Relaxed structures from a DFT study of O2 adsorbed on fluorinated β-Ga2O3(010), with 2.9 terminal F and 8.7 bridging F per nm²

They can include metastable forms and reference structures, such as a clean host or a free molecule. Learned potentials proposed many of the starting structures, and made any amorphous part.

A slab (F32Ga48O58, net moment 2 μB), relaxed in r2SCAN+rVV10 with the first 48 atoms held:
138
Lattice="11.595 0 0 -2.9132 11.8541 0 0 0 27" pbc="T T F"
F 0.421 1.846 5.002
F 6.207 1.847 5.006
F 2.45 10.017 5.001
F 8.243 10.016 5
F 1.438 5.93 5.186
F 7.235 5.929 5.186
F 4.337 5.929 5.371
F 10.134 5.93 5.371
Ga 0.072 5.023 6.224
Ga 5.868 5.022 6.224
Ga 2.802 6.839 6.224
Ga 8.6 6.838 6.224
F 1.545 0.019 6.572
F 7.342 0.02 6.572
Ga 1.179 1.976 6.566
Ga 6.975 1.976 6.567
O 1.456 3.825 6.609
F 4.438 3.794 6.647
O 7.253 3.825 6.608
F 10.237 3.793 6.646
O 1.418 8.035 6.608
O 7.216 8.034 6.609
F -1.565 8.067 6.646
F 4.232 8.066 6.645
Ga 1.692 9.885 6.566
Ga 7.489 9.884 6.566
F 1.327 11.842 6.574
F 7.125 11.844 6.573
O 0.003 5.939 7.832
O 2.871 5.923 7.832
O 5.801 5.938 7.832
O 8.669 5.922 7.832
O 2.711 2.022 7.922
O 8.508 2.022 7.923
Ga 2.882 4.02 7.894
Ga 8.68 4.019 7.893
Ga -0.009 7.841 7.893
Ga 5.79 7.84 7.894
O 0.161 9.838 7.921
O 5.959 9.839 7.92
Ga 4.268 1.071 8.055
Ga 10.066 1.071 8.054
O 0.104 1.823 8.086
O 5.9 1.823 8.087
O 2.77 10.037 8.085
O 8.567 10.038 8.085
Ga -1.396 10.79 8.053
Ga 4.402 10.79 8.053
Ga -0.033 4.849 9.322
Ga 5.764 4.85 9.323
Ga 2.909 7.01 9.323
Ga 8.704 7.012 9.319
O 4.159 3.97 9.374
O 9.957 3.968 9.373
O -1.285 7.891 9.373
O 4.514 7.891 9.374
O 1.538 3.846 9.471
O 7.337 3.848 9.472
O 1.336 8.01 9.469
O 7.133 8.016 9.469
O 4.266 0.061 9.589
O 10.063 0.068 9.596
Ga 1.339 1.857 9.564
Ga 7.139 1.858 9.564
Ga 1.532 10.002 9.56
Ga 7.327 10.009 9.562
O -1.39 11.799 9.586
O 4.405 11.801 9.586
Ga 2.988 4.073 10.891
Ga 8.788 4.076 10.89
O 0.065 5.867 10.865
O 5.862 5.874 10.863
O 2.807 5.985 10.863
O 8.606 5.989 10.859
Ga -0.111 7.781 10.888
Ga 5.685 7.79 10.893
O 2.792 2.084 10.983
O 8.589 2.085 10.992
O 0.083 9.773 10.98
O 5.879 9.783 10.982
Ga 4.364 1.082 11.131
O 0.171 1.959 11.087
O 5.97 1.963 11.083
O 2.703 9.895 11.077
O 8.495 9.909 11.081
Ga -1.488 10.777 11.127
Ga 4.305 10.78 11.127
Ga 10.16 1.078 11.151
O 4.224 4.113 12.369
O 10.019 4.112 12.374
Ga 0.058 4.858 12.399
Ga 5.854 4.867 12.397
Ga 2.812 6.993 12.398
Ga 8.606 7.015 12.383
O -1.349 7.746 12.36
O 4.441 7.746 12.365
O 1.615 3.906 12.536
O 7.408 3.912 12.533
O 1.256 7.945 12.528
O 7.045 7.955 12.518
O 1.471 0.005 12.618
O 7.256 0.011 12.62
Ga 1.449 1.907 12.564
Ga 7.249 1.913 12.566
Ga 1.425 9.943 12.555
Ga 7.223 9.959 12.567
O 1.418 11.845 12.619
O 10.125 0.009 12.66
F -0.095 2.133 13.828
O 2.878 2.104 13.843
F 5.689 2.138 13.812
O 0.005 9.743 13.843
F 2.979 9.712 13.805
O 5.794 9.747 13.841
F 8.786 9.693 13.783
O 8.666 2.12 13.866
Ga 3.146 3.953 13.884
Ga 8.919 3.975 13.878
F 0.087 5.94 13.881
F 2.783 5.913 13.88
F 5.879 5.946 13.881
F 8.562 5.939 13.859
Ga -0.276 7.896 13.881
Ga 5.52 7.902 13.881
Ga 4.261 0.905 14.227
Ga -1.377 10.934 14.223
Ga 4.404 10.939 14.221
Ga 10.057 0.931 14.282
F -2.87 11.807 15.074
F 2.876 11.85 15.08
F -0.001 11.848 15.264
F 5.743 11.839 15.268
F 4.763 7.772 15.448
F 3.886 4.089 15.458
F 9.605 4.191 15.468
F -1.025 7.767 15.451
O 10.339 1.776 16.479
O 9.426 2.002 17.229

A slab (F32Ga48O58, net moment 2 μB), relaxed in r2SCAN+rVV10 with the first 48 atoms held:
138
Lattice="11.595 0 0 -2.9132 11.8541 0 0 0 27" pbc="T T F"
F 0.42 1.85 5
F 6.21 1.85 5.01
F 2.45 10.02 5
F 8.24 10.02 5
F 1.44 5.93 5.19
F 7.24 5.93 5.19
F 4.34 5.93 5.37
F 10.13 5.93 5.37
Ga 0.07 5.02 6.22
Ga 5.87 5.02 6.22
Ga 2.8 6.84 6.22
Ga 8.6 6.84 6.22
F 1.54 0.02 6.57
F 7.34 0.02 6.57
Ga 1.18 1.98 6.57
Ga 6.98 1.98 6.57
O 1.46 3.82 6.61
F 4.44 3.79 6.65
O 7.25 3.82 6.61
F 10.24 3.79 6.65
O 1.42 8.04 6.61
O 7.22 8.03 6.61
F -1.56 8.07 6.65
F 4.23 8.07 6.64
Ga 1.69 9.88 6.57
Ga 7.49 9.88 6.57
F 1.33 11.84 6.57
F 7.12 11.84 6.57
O 0 5.94 7.83
O 2.87 5.92 7.83
O 5.8 5.94 7.83
O 8.67 5.92 7.83
O 2.71 2.02 7.92
O 8.51 2.02 7.92
Ga 2.88 4.02 7.89
Ga 8.68 4.02 7.89
Ga -0.01 7.84 7.89
Ga 5.79 7.84 7.89
O 0.16 9.84 7.92
O 5.96 9.84 7.92
Ga 10.07 1.07 8.05
Ga -1.4 10.79 8.05
Ga 4.4 10.79 8.05
Ga 4.27 1.07 8.06
O 0.1 1.82 8.09
O 5.9 1.82 8.09
O 2.77 10.04 8.09
O 8.57 10.04 8.09
Ga 5.763 4.85 9.32
Ga -0.033 4.852 9.324
Ga 2.906 7.01 9.32
Ga 8.705 7.007 9.325
O 4.158 3.969 9.371
O 9.955 3.974 9.373
O -1.284 7.886 9.374
O 4.513 7.889 9.369
O 1.538 3.847 9.469
O 7.336 3.849 9.469
O 1.334 8.011 9.467
O 7.132 8.011 9.468
O 4.263 0.06 9.593
O 10.061 0.061 9.587
Ga 1.342 1.856 9.563
Ga 7.14 1.857 9.563
Ga 1.529 10.002 9.562
Ga 7.328 10.004 9.562
O -1.392 11.799 9.587
O 4.408 11.799 9.587
Ga 2.989 4.075 10.889
Ga 8.786 4.079 10.892
O 0.069 5.869 10.868
O 5.861 5.871 10.863
O 2.811 5.986 10.86
O 8.603 5.99 10.87
Ga -0.115 7.782 10.895
Ga 5.684 7.783 10.887
O 2.79 2.084 10.984
O 8.589 2.087 10.984
O 0.08 9.776 10.983
O 5.879 9.775 10.982
Ga 4.362 1.081 11.134
Ga 10.159 1.082 11.129
O 0.171 1.96 11.081
O 5.968 1.959 11.081
O 2.701 9.898 11.078
O 8.498 9.898 11.078
Ga -1.492 10.778 11.128
Ga 4.306 10.777 11.128
O 4.23 4.102 12.364
O 10.024 4.116 12.37
Ga 0.061 4.867 12.407
Ga 5.857 4.864 12.399
Ga 2.811 7.002 12.391
Ga 8.615 7.002 12.409
O -1.346 7.744 12.37
O 4.443 7.752 12.36
O 1.614 3.907 12.537
O 7.41 3.907 12.534
O 1.254 7.949 12.52
O 7.053 7.949 12.534
O 1.461 0.008 12.623
O 7.257 0.011 12.621
Ga 1.446 1.911 12.561
Ga 7.244 1.914 12.56
Ga 1.42 9.941 12.556
Ga 7.22 9.946 12.558
O 1.412 11.844 12.623
O 7.207 11.849 12.621
F -0.111 2.137 13.809
O 2.874 2.102 13.845
F 5.686 2.132 13.813
O 8.671 2.107 13.847
F 2.985 9.721 13.801
F 8.772 9.727 13.798
O 5.795 9.751 13.847
Ga 3.15 3.949 13.88
Ga 8.945 3.956 13.885
F 2.793 5.904 13.86
F 5.873 5.948 13.881
F 8.564 5.904 13.879
F 0.09 5.95 13.895
Ga -0.275 7.901 13.905
Ga 5.516 7.905 13.88
O 0.001 9.748 13.854
Ga 4.256 0.903 14.23
Ga 10.055 0.91 14.228
Ga -1.39 10.941 14.228
Ga 4.412 10.949 14.226
F 11.588 0.001 15.083
F 2.875 11.847 15.087
F 8.688 0.003 15.268
F -0.023 11.851 15.271
F 9.713 4.088 15.447
F -1.234 7.797 15.368
F 4.721 7.78 15.431
F 3.888 4.093 15.454
O 1.643 7.783 15.591
O 1.814 8.669 16.387
